Relaxed structures from a DFT study of an O vacancy near the interface of monoclinic HfO2(001) on amorphous SiO2

They can include metastable forms and reference structures, such as a clean host or a free molecule. Learned potentials proposed many of the starting structures, and made any amorphous part.

A periodic cell (Hf50O177Si39, charge -1, net moment 1 μB), relaxed in r2SCAN:
266
Lattice="11.4649 0 0 0.1224 11.5557 0 0 0 26.6217" pbc="T T T"
O 10.493 1.84 0.099
O 0.531 4.09 0.051
O 2.878 8.655 0.096
O 7.933 8.844 0.109
O 3.45 11.329 0.086
O 1.169 6.742 0.202
O 6.148 4.176 0.292
O 2.774 2.305 0.505
O 9.645 5.306 0.53
O 0.584 9.322 0.519
O 7.452 0.253 0.624
Hf 5.675 11.413 0.695
O 5.448 7.022 0.762
Hf 3.537 6.791 0.965
Hf 9.989 9.03 0.981
Hf 0.777 2.245 1.225
Hf 7.753 4.504 1.238
Hf 9.12 0.8 1.407
Hf 4.728 3.204 1.389
Hf 0.133 5.596 1.59
Hf 2.407 10.111 1.558
O 3.606 4.904 1.742
Hf 6.818 7.998 1.683
O 1.191 0.328 1.771
O 8.304 2.698 1.791
O 5.85 9.738 1.884
O 10.627 7.367 1.995
O 5.474 1.455 2.357
O 10.13 10.701 2.394
O 0.914 3.784 2.542
O 7.747 6.177 2.457
O 3.291 8.368 2.569
O 10.812 1.761 2.736
O 8.611 8.684 2.72
O 6.292 4.033 2.813
O 1.685 6.29 2.812
O 3.861 10.983 2.773
O 3.55 2.87 3.231
O 10.34 5.139 3.237
O 8.149 0.579 3.29
O 1.251 9.756 3.275
O 5.892 7.599 3.5
Hf 0.213 0.021 3.661
Hf 7.144 2.313 3.691
Hf 2.62 4.634 3.705
Hf 9.495 6.99 3.717
Hf 4.836 9.368 3.757
Hf 3.975 1.069 4.037
Hf 1.776 7.949 4.14
Hf 8.664 10.315 4.106
Hf 10.863 3.369 4.162
Hf 6.319 5.702 4.177
O 1.938 0.803 4.404
O 6.65 10.056 4.447
O 8.854 3.077 4.477
O 4.321 5.412 4.464
O 11.228 7.583 4.554
O 5.87 1.333 5.03
O 10.551 10.571 5.044
O 1.317 3.657 5.098
O 8.225 5.947 5.108
O 3.652 8.271 5.161
O 11.152 1.489 5.333
O 4.371 10.748 5.348
O 6.599 3.799 5.375
O 2.068 6.102 5.407
O 8.95 8.405 5.367
O 3.597 2.056 5.906
O 1.364 8.989 5.923
O 8.281 11.287 5.936
O 10.501 4.385 5.965
O 5.958 6.599 6.049
Hf 1.591 1.748 6.298
Hf 8.477 4.071 6.348
Hf 6.276 10.973 6.309
Hf 3.927 6.377 6.385
Hf 10.848 8.642 6.35
Hf 9.903 0.434 6.718
Hf 5.32 2.765 6.722
Hf 0.777 5.084 6.794
Hf 7.703 7.358 6.798
Hf 3.102 9.679 6.762
O 2.134 11.466 7.047
O 8.925 2.228 7.069
O 4.365 4.548 7.127
O 6.7 9.128 7.083
O 11.321 6.879 7.215
O 6.208 1.061 7.65
O 1.66 3.363 7.707
O 10.888 10.291 7.65
O 8.581 5.662 7.756
O 3.999 7.972 7.764
O 0.098 1.307 7.947
O 4.782 10.538 7.937
O 7.011 3.644 7.986
O 2.449 5.936 8.036
O 9.351 8.211 8.028
O 8.845 0.113 8.524
O 4.289 2.452 8.546
O 2.011 9.328 8.52
O 11.19 4.75 8.615
O 6.661 7.041 8.673
Hf 7.907 1.899 8.899
Hf 5.663 8.817 8.944
Hf 1.068 11.137 8.915
Hf 3.332 4.231 8.982
Hf 10.241 6.543 9.077
Hf 4.713 0.625 9.311
Hf 0.182 2.922 9.371
Hf 7.115 5.216 9.446
Hf 9.392 9.855 9.377
Hf 2.485 7.575 9.47
O 2.703 0.283 9.67
O 9.632 2.575 9.723
O 7.39 9.535 9.702
O 5.094 4.908 9.861
O 0.528 7.137 9.922
O 6.614 0.858 10.242
O 11.262 10.14 10.226
O 2.064 3.185 10.302
O 8.969 5.456 10.382
O 4.435 7.743 10.393
O 7.33 3.322 10.549
O 5.129 10.242 10.513
O 0.437 1.032 10.568
O 2.831 5.625 10.633
O 9.698 7.96 10.734
O 4.355 1.598 11.106
O 2.106 8.857 11.113
O 8.945 10.96 11.116
O 11.295 3.922 11.229
Hf 2.314 1.228 11.527
O 6.717 6.112 11.511
Hf 9.241 3.605 11.569
Hf 4.721 5.932 11.629
Hf 7.045 10.423 11.607
Hf 0.107 8.313 11.734
Hf 10.544 0.067 11.927
Hf 6.225 2.146 11.859
Hf 3.846 9.49 11.909
Hf 1.573 4.605 12.035
Hf 8.438 7.006 12.349
O 7.522 8.726 12.364
O 2.977 11.155 12.366
O 5.101 3.82 12.55
O 1.467 6.9 12.582
O 2.579 2.896 12.84
O 10.979 9.869 12.752
O 7.131 0.544 12.888
O 7.941 2.771 12.957
O 4.021 7.728 12.993
O 9.345 4.95 13.063
O 5.415 10.428 13.102
O 0.628 0.714 13.211
O 10.488 7.078 13.177
O 3.316 5.408 13.259
Si 4.04 3.057 13.548
Si 8.534 1.304 13.604
O 4.791 1.548 13.643
Si 2.733 6.897 13.582
O 0.48 4.781 13.654
Si 10.582 5.578 13.921
O 8.062 6.896 14.34
O 1.597 9.835 14.276
Si 5.178 11.547 14.255
Si 0.828 11.305 14.501
O 3.888 3.51 15.051
O 2.337 7.411 15.071
O 3.944 10.973 15.1
O 8.219 1.585 15.25
O 10.843 11.01 15.191
O 6.138 0.169 15.425
O 10.396 5.367 15.525
Si 1.606 8.788 15.529
O 8.963 9.089 15.508
O 1.573 0.439 15.714
Si 8.219 7.647 15.735
O 11.523 8.57 15.919
Si 10.354 9.71 16.017
Si 6.927 1.342 16.198
Si 2.916 11.105 16.316
O 6.01 2.698 16.4
O 6.763 7.853 16.392
Si 4.629 3.552 16.471
O 2.404 9.596 16.704
O 4.798 5.131 16.783
O 9.021 6.891 16.965
Si 10.242 5.84 17.057
O 3.549 2.949 17.507
O 3.432 0.291 17.594
O 0.146 6.542 17.564
O 4.575 7.69 17.649
O 10.196 10.151 17.55
O 7.207 0.771 17.701
Si 6.086 8.303 17.768
Si 4.205 6.127 17.918
O 6.317 9.888 17.879
O 2.622 5.977 18.112
O 9.996 4.678 18.212
Si 3.086 1.678 18.366
O 1.505 1.705 18.675
Si 7.027 11.082 18.71
Si 1.199 6.345 18.761
Si 10.046 10.54 19.088
O 6.664 7.672 19.166
O 4.965 5.652 19.267
O 10.751 0.339 19.383
O 8.454 10.687 19.4
O 1.315 7.695 19.627
O 3.962 1.74 19.709
Si 10.702 4.36 19.668
O 0.656 5.147 19.706
Si 0.375 1.446 19.809
O 5.935 11.385 19.867
O 10.993 2.805 19.96
Si 6.144 6.423 20.047
O 10.732 9.377 19.997
O 7.383 5.44 20.321
Si 0.729 8.895 20.51
O 1.824 10.102 20.454
Si 4.812 0.787 20.686
O 9.8 4.847 20.929
O 1.165 0.984 21.174
O 5.83 1.71 21.525
O 5.479 6.826 21.483
Si 8.332 5.006 21.554
Si 2.188 11.232 21.574
O 3.792 11.545 21.557
O 5.221 4.197 21.985
O 0.583 8.448 22.066
O 7.75 3.589 22.152
Si 6.245 3.002 22.376
Si 5.037 5.704 22.565
O 8.298 6.186 22.694
O 1.703 10.615 23.017
O 3.545 5.841 23.107
Si 0.747 9.329 23.411
O 6.063 2.487 23.91
O 6.003 5.827 23.858
O 10.766 9.803 23.936
Si 7.394 6.604 23.994
O 10.13 0.697 24.321
O 7.111 8.168 24.255
O 11.24 2.985 24.414
O 1.705 4.691 24.359
O 8.274 10.413 24.493
O 3.532 1.44 24.586
Si 3.215 5.189 24.565
O 1.339 8.416 24.604
O 10.704 5.503 24.755
Si 9.805 10.761 24.796
Si 4.807 2.441 24.906
O 4.136 3.9 24.93
Si 0.33 4.362 25.065
Si 11.093 1.608 25.202
O 8.143 6.027 25.316
Si 7.266 9.418 25.297
O 1.127 1.06 25.655
O 3.447 6.237 25.713
O 5.936 10.207 25.716
Si 9.687 6.222 25.781
Si 2.757 1.097 25.975
O 10.137 7.734 25.998
Si 1.378 8.228 26.202
O 5.216 1.84 26.373
O 9.975 10.766 26.412

A periodic cell (Hf50O177Si39, charge -1, net moment 1 μB), relaxed in r2SCAN:
266
Lattice="11.4649 0 0 0.1224 11.5557 0 0 0 26.6217" pbc="T T T"
O 10.492 1.854 0.11
O 0.531 4.1 0.062
O 2.885 8.66 0.113
O 7.938 8.847 0.117
O 3.452 11.337 0.093
O 1.17 6.752 0.213
O 6.159 4.18 0.297
O 2.78 2.315 0.511
O 9.65 5.322 0.537
O 0.59 9.334 0.53
O 7.458 0.266 0.63
Hf 5.683 11.422 0.693
O 5.451 7.028 0.785
Hf 3.538 6.798 0.988
Hf 9.996 9.04 0.991
Hf 0.781 2.257 1.232
Hf 7.76 4.516 1.247
Hf 9.126 0.811 1.416
Hf 4.735 3.209 1.384
Hf 0.138 5.608 1.598
Hf 2.415 10.123 1.569
Hf 6.824 8.009 1.693
O 1.198 0.34 1.779
O 8.312 2.711 1.802
O 3.617 4.907 1.753
O 5.858 9.752 1.893
O 10.636 7.38 2.007
O 5.482 1.468 2.356
O 10.137 10.715 2.405
O 0.922 3.798 2.549
O 7.757 6.19 2.468
O 3.301 8.384 2.585
O 10.819 1.776 2.742
O 8.619 8.698 2.732
O 6.3 4.048 2.82
O 1.703 6.303 2.813
O 3.868 10.995 2.784
O 3.56 2.879 3.235
O 10.348 5.153 3.246
O 8.156 0.592 3.301
O 1.256 9.768 3.282
O 5.905 7.615 3.514
Hf 0.221 0.035 3.666
Hf 7.154 2.33 3.698
Hf 2.635 4.644 3.708
Hf 9.506 7.005 3.728
Hf 4.849 9.384 3.767
Hf 3.986 1.082 4.042
Hf 1.789 7.964 4.149
Hf 8.674 10.33 4.117
Hf 10.872 3.383 4.168
Hf 6.331 5.715 4.186
O 1.948 0.817 4.41
O 8.864 3.093 4.486
O 4.333 5.428 4.472
O 6.663 10.07 4.46
O 11.242 7.593 4.567
O 5.881 1.347 5.036
O 1.328 3.673 5.101
O 8.237 5.962 5.119
O 10.562 10.586 5.054
O 3.666 8.285 5.174
O 11.16 1.503 5.331
O 6.61 3.814 5.383
O 2.08 6.12 5.412
O 8.965 8.42 5.384
O 4.385 10.762 5.358
O 3.609 2.075 5.91
O 1.379 9.013 5.925
O 10.514 4.404 5.975
O 8.293 11.303 5.951
O 5.973 6.614 6.061
Hf 1.602 1.768 6.295
Hf 6.288 10.989 6.321
Hf 8.489 4.09 6.356
Hf 3.941 6.395 6.392
Hf 10.865 8.663 6.358
Hf 9.917 0.453 6.726
Hf 5.332 2.776 6.729
Hf 0.79 5.113 6.796
Hf 7.716 7.373 6.811
Hf 3.12 9.693 6.771
O 8.938 2.246 7.079
O 4.379 4.562 7.131
O 6.718 9.147 7.099
O 2.158 11.486 7.052
O 11.346 6.911 7.236
O 6.226 1.078 7.66
O 1.671 3.391 7.706
O 10.902 10.309 7.658
O 8.598 5.68 7.767
O 4.018 7.989 7.779
O 0.116 1.332 7.926
O 7.025 3.664 7.992
O 2.464 5.959 8.037
O 4.798 10.554 7.95
O 9.368 8.226 8.053
O 2.02 9.341 8.52
O 8.872 0.135 8.55
O 4.3 2.462 8.554
O 11.21 4.793 8.625
O 6.676 7.059 8.685
Hf 7.917 1.919 8.905
Hf 1.091 11.158 8.903
Hf 3.35 4.248 8.983
Hf 5.679 8.838 8.96
Hf 10.272 6.577 9.101
Hf 4.72 0.638 9.334
Hf 0.206 2.954 9.354
Hf 9.412 9.868 9.395
Hf 7.136 5.237 9.45
Hf 2.508 7.593 9.48
O 2.716 0.28 9.695
O 9.653 2.583 9.734
O 7.41 9.551 9.719
O 5.117 4.918 9.863
O 0.546 7.188 9.966
O 11.281 10.193 10.241
O 6.634 0.87 10.251
O 2.082 3.205 10.298
O 8.991 5.491 10.39
O 4.452 7.753 10.41
O 0.461 1.099 10.499
O 5.142 10.247 10.53
O 7.355 3.339 10.553
O 2.85 5.641 10.617
O 9.748 8.014 10.784
O 4.371 1.601 11.126
O 2.134 8.891 11.111
O 11.31 3.937 11.222
O 8.974 10.943 11.155
O 6.741 6.13 11.517
Hf 2.309 1.227 11.558
Hf 9.262 3.64 11.573
Hf 4.744 5.939 11.627
Hf 7.061 10.441 11.625
Hf 10.534 0.255 11.813
Hf 0.168 8.38 11.774
Hf 6.245 2.162 11.869
Hf 3.869 9.494 11.948
Hf 1.595 4.615 12.02
Hf 8.457 7.027 12.369
O 7.545 8.745 12.388
O 3.006 11.16 12.396
O 1.496 6.908 12.549
O 5.122 3.821 12.552
O 2.591 2.907 12.835
O 11.19 10.098 12.788
O 7.172 0.582 12.891
O 7.951 2.834 12.976
O 9.404 5.011 13.048
O 4.032 7.721 13.02
O 0.646 0.718 13.077
O 5.46 10.451 13.093
O 3.334 5.393 13.218
O 10.525 7.162 13.222
Si 4.051 3.064 13.548
Si 8.545 1.369 13.626
O 0.513 4.826 13.644
Si 2.745 6.869 13.579
O 4.784 1.548 13.66
Si 10.628 5.636 13.933
O 1.613 9.534 14.124
Si 0.68 10.991 14.151
O 8.048 6.873 14.345
Si 5.162 11.54 14.263
O 3.909 3.548 15.041
O 2.326 7.237 15.101
O 10.775 10.848 15.087
O 3.952 10.868 15.054
O 8.196 1.611 15.266
O 1.456 0.184 15.393
O 6.118 0.177 15.431
O 10.441 5.4 15.531
Si 1.581 8.633 15.489
O 8.916 9.01 15.625
Si 8.161 7.573 15.774
O 11.491 8.451 15.877
Si 10.351 9.621 16.019
Si 2.787 11.017 16.146
Si 6.906 1.342 16.213
O 5.98 2.687 16.438
O 6.69 7.785 16.394
Si 4.598 3.542 16.488
O 2.361 9.501 16.618
O 4.774 5.109 16.843
O 8.92 6.76 16.992
Si 10.209 5.796 17.078
O 3.228 0.273 17.421
O 3.478 2.92 17.467
O 10.31 10.115 17.544
O 7.197 0.747 17.704
O 11.517 6.562 17.655
O 4.504 7.681 17.653
Si 6.018 8.288 17.756
O 6.27 9.873 17.838
Si 4.141 6.119 17.941
O 2.555 5.949 18.095
O 9.999 4.589 18.191
Si 2.991 1.62 18.273
O 1.428 1.706 18.657
Si 7.02 11.034 18.685
Si 1.155 6.313 18.796
Si 10.059 10.482 19.074
O 6.597 7.686 19.166
O 4.875 5.686 19.319
O 8.454 10.594 19.328
O 10.715 0.296 19.422
O 3.922 1.59 19.58
Si 10.674 4.309 19.67
O 0.631 5.089 19.72
O 1.32 7.639 19.69
Si 0.338 1.414 19.819
O 5.967 11.333 19.882
O 10.943 2.761 20.008
O 10.726 9.325 20.003
Si 6.088 6.444 20.061
O 7.33 5.456 20.309
Si 0.722 8.86 20.533
O 1.814 10.069 20.461
Si 4.792 0.743 20.627
O 9.751 4.839 20.897
O 1.165 0.96 21.163
O 5.755 1.753 21.432
Si 8.288 5.004 21.529
O 5.468 6.856 21.514
O 3.791 11.521 21.542
Si 2.187 11.21 21.567
O 5.181 4.224 21.99
O 7.701 3.583 22.113
O 0.569 8.438 22.095
Si 6.193 3.003 22.33
Si 5.022 5.726 22.586
O 8.278 6.172 22.682
O 1.71 10.608 23.02
O 3.535 5.872 23.138
Si 0.752 9.331 23.427
O 6.024 2.45 23.854
O 5.998 5.831 23.875
Si 7.394 6.602 23.992
O 10.777 9.815 23.96
O 10.125 0.708 24.334
O 7.119 8.168 24.258
O 11.232 2.997 24.425
O 1.713 4.681 24.374
O 8.28 10.415 24.503
O 3.513 1.442 24.587
Si 3.219 5.191 24.584
O 1.349 8.422 24.619
O 10.718 5.52 24.764
Si 9.808 10.771 24.809
Si 4.799 2.433 24.889
O 4.149 3.901 24.928
Si 0.332 4.37 25.075
Si 11.088 1.62 25.213
O 8.154 6.031 25.31
Si 7.273 9.416 25.302
O 1.121 1.072 25.671
O 3.449 6.224 25.745
O 5.943 10.207 25.722
Si 9.693 6.235 25.786
Si 2.753 1.104 25.983
O 10.141 7.747 26.008
Si 1.384 8.238 26.216
O 5.223 1.842 26.358
O 9.976 10.779 26.426

A periodic cell (Hf50O177Si39, charge -2), relaxed in r2SCAN:
266
Lattice="11.4649 0 0 0.1224 11.5557 0 0 0 26.6217" pbc="T T T"
O 10.501 1.85 0.125
O 0.536 4.1 0.075
O 2.889 8.658 0.125
O 7.941 8.836 0.123
O 3.462 11.337 0.096
O 1.169 6.753 0.21
O 6.187 4.18 0.304
O 2.792 2.316 0.519
O 9.653 5.325 0.534
O 0.596 9.336 0.542
O 7.468 0.249 0.669
Hf 5.688 11.419 0.728
O 5.447 7.021 0.819
Hf 3.532 6.795 1.018
Hf 10.001 9.041 1.006
Hf 0.793 2.259 1.248
Hf 7.779 4.51 1.268
Hf 9.138 0.809 1.444
Hf 4.76 3.21 1.4
Hf 0.15 5.611 1.612
Hf 2.429 10.127 1.583
Hf 6.834 7.999 1.713
O 1.211 0.342 1.782
O 8.326 2.704 1.814
O 3.63 4.895 1.75
O 5.872 9.742 1.901
O 10.638 7.376 2.005
O 5.505 1.465 2.368
O 10.152 10.712 2.413
O 7.775 6.186 2.484
O 0.939 3.8 2.557
O 3.32 8.389 2.595
O 8.63 8.701 2.74
O 10.834 1.78 2.752
O 6.314 4.044 2.829
O 1.735 6.31 2.797
O 3.896 11.002 2.777
O 3.589 2.882 3.248
O 8.194 0.603 3.345
O 10.378 5.162 3.267
O 1.278 9.776 3.29
O 5.936 7.622 3.541
Hf 0.235 0.04 3.68
Hf 7.174 2.337 3.73
Hf 2.654 4.644 3.717
Hf 9.516 7.008 3.746
Hf 4.867 9.387 3.785
Hf 4.008 1.083 4.065
Hf 8.683 10.322 4.146
Hf 10.889 3.384 4.194
Hf 6.353 5.708 4.211
Hf 1.809 7.968 4.162
O 1.966 0.825 4.405
O 8.881 3.125 4.483
O 4.351 5.439 4.464
O 6.673 10.094 4.461
O 11.258 7.607 4.554
O 5.91 1.343 5.058
O 1.352 3.68 5.101
O 8.263 5.959 5.138
O 10.58 10.591 5.058
O 3.686 8.289 5.181
O 11.175 1.502 5.328
O 6.627 3.812 5.389
O 2.099 6.13 5.403
O 8.976 8.418 5.381
O 4.395 10.768 5.36
O 3.633 2.065 5.921
O 1.394 9.013 5.927
O 10.54 4.359 6.03
O 8.316 11.225 6.018
O 5.992 6.59 6.078
Hf 1.622 1.774 6.301
Hf 8.502 4.067 6.4
Hf 3.96 6.394 6.405
Hf 10.874 8.676 6.36
Hf 6.297 10.988 6.353
Hf 9.931 0.463 6.744
Hf 5.366 2.77 6.765
Hf 0.817 5.138 6.809
Hf 7.733 7.367 6.832
Hf 3.133 9.698 6.786
O 8.86 2.178 7.017
O 2.165 11.489 7.047
O 4.379 4.551 7.118
O 6.699 9.122 7.082
O 11.345 6.922 7.211
O 6.247 1.062 7.693
O 1.683 3.394 7.699
O 10.918 10.3 7.661
O 8.623 5.671 7.784
O 4.034 7.992 7.78
O 0.123 1.348 7.9
O 7.02 3.664 8.001
O 2.49 5.973 8.025
O 9.374 8.228 8.048
O 4.802 10.552 7.956
O 2.037 9.348 8.524
O 4.307 2.462 8.562
O 9.014 0.193 8.659
O 11.358 4.895 8.679
O 6.696 7.062 8.696
Hf 1.083 11.163 8.904
Hf 7.975 1.913 8.979
Hf 3.353 4.248 8.986
Hf 5.684 8.832 8.969
Hf 10.286 6.591 9.116
Hf 0.193 2.982 9.325
Hf 4.729 0.641 9.357
O 9.624 2.999 9.435
Hf 9.439 9.845 9.425
Hf 7.154 5.229 9.464
Hf 2.512 7.602 9.497
O 2.707 0.278 9.697
O 7.413 9.601 9.671
O 5.113 4.931 9.845
O 0.551 7.24 9.968
O 11.319 10.182 10.249
O 6.624 0.838 10.271
O 2.094 3.209 10.299
O 0.42 1.125 10.446
O 8.985 5.578 10.421
O 4.458 7.745 10.414
O 5.138 10.234 10.535
O 7.342 3.359 10.567
O 2.837 5.641 10.611
O 9.76 8.044 10.778
O 4.369 1.59 11.139
O 2.15 8.903 11.121
O 9 10.817 11.209
O 11.306 3.848 11.25
Hf 2.287 1.22 11.543
Hf 9.249 3.572 11.539
O 6.728 6.092 11.517
Hf 4.742 5.922 11.623
Hf 7.071 10.428 11.624
Hf 10.457 0.359 11.773
Hf 0.172 8.429 11.791
Hf 6.289 2.139 11.885
Hf 1.593 4.596 12.01
Hf 3.878 9.497 11.964
Hf 8.466 6.987 12.32
O 7.48 8.677 12.313
O 3.008 11.167 12.403
O 5.113 3.808 12.535
O 1.487 6.915 12.538
O 2.584 2.888 12.836
O 11.136 10.127 12.807
O 7.207 0.562 12.918
O 0.61 0.724 13.011
O 7.893 2.883 13.044
O 9.408 4.976 13.027
O 4.028 7.713 13.025
O 5.479 10.446 13.101
O 3.318 5.384 13.208
O 10.511 7.148 13.202
Si 4.054 3.042 13.527
Si 8.547 1.423 13.646
O 0.517 4.824 13.637
Si 2.733 6.863 13.565
O 4.796 1.536 13.67
Si 10.618 5.618 13.904
O 1.575 9.505 14.076
Si 0.623 10.976 14.081
O 8.029 6.854 14.314
Si 5.169 11.532 14.266
O 3.909 3.537 15.021
O 3.957 10.832 15.04
O 2.312 7.23 15.091
O 10.78 10.847 15.119
O 1.455 0.187 15.288
O 8.178 1.628 15.304
O 6.098 0.177 15.46
O 10.44 5.395 15.514
Si 1.548 8.622 15.451
O 8.895 8.998 15.594
Si 8.138 7.559 15.734
O 11.463 8.422 15.849
Si 10.331 9.599 16.001
Si 2.753 11.017 16.081
Si 6.887 1.349 16.231
O 6.671 7.787 16.371
O 5.95 2.685 16.475
Si 4.571 3.543 16.475
O 2.306 9.515 16.578
O 4.742 5.113 16.832
Si 10.183 5.792 17.05
O 8.888 6.746 16.963
O 3.175 0.287 17.361
O 3.437 2.938 17.455
O 10.271 10.047 17.547
O 4.484 7.686 17.639
O 7.174 0.75 17.728
O 11.472 6.569 17.661
Si 6.002 8.284 17.734
O 6.255 9.868 17.84
Si 4.11 6.126 17.924
O 2.522 5.963 18.079
Si 2.959 1.619 18.234
O 9.975 4.577 18.163
O 1.402 1.711 18.643
Si 7.002 11.027 18.69
Si 1.121 6.309 18.786
O 6.576 7.673 19.146
Si 10.036 10.458 19.064
O 4.834 5.692 19.31
O 8.436 10.584 19.336
O 10.699 0.279 19.381
O 3.903 1.56 19.533
Si 10.645 4.297 19.639
O 0.608 5.068 19.696
O 1.287 7.621 19.701
Si 0.307 1.404 19.793
O 5.951 11.316 19.896
O 10.904 2.746 19.985
Si 6.056 6.44 20.045
O 10.706 9.323 20.023
O 7.293 5.445 20.294
Si 0.702 8.85 20.541
O 1.799 10.055 20.459
Si 4.767 0.742 20.606
O 9.723 4.834 20.866
O 1.129 0.949 21.141
O 5.717 1.772 21.406
Si 8.264 5.003 21.507
O 5.447 6.858 21.503
O 3.763 11.534 21.529
Si 2.162 11.209 21.554
O 5.162 4.232 21.998
O 7.68 3.584 22.098
O 0.562 8.434 22.106
Si 6.17 3.005 22.32
Si 5.015 5.737 22.59
O 8.267 6.18 22.652
O 1.694 10.615 23.012
O 3.535 5.885 23.16
Si 0.745 9.335 23.434
O 6.017 2.437 23.84
O 6.006 5.845 23.866
Si 7.405 6.614 23.978
O 10.769 9.817 23.96
O 10.132 0.71 24.346
O 7.126 8.178 24.256
O 11.233 2.998 24.441
O 1.731 4.662 24.392
O 8.28 10.422 24.517
O 3.519 1.449 24.598
Si 3.231 5.192 24.606
O 1.353 8.439 24.629
O 10.741 5.527 24.77
Si 9.809 10.773 24.822
Si 4.81 2.432 24.898
O 4.175 3.908 24.932
Si 0.343 4.369 25.09
Si 11.095 1.619 25.229
O 8.178 6.036 25.281
Si 7.275 9.418 25.317
O 1.13 1.072 25.674
O 5.949 10.211 25.739
O 3.455 6.224 25.766
Si 9.707 6.242 25.786
Si 2.761 1.106 25.994
O 10.15 7.755 26.008
Si 1.388 8.243 26.227
O 5.241 1.843 26.364
O 9.983 10.777 26.434
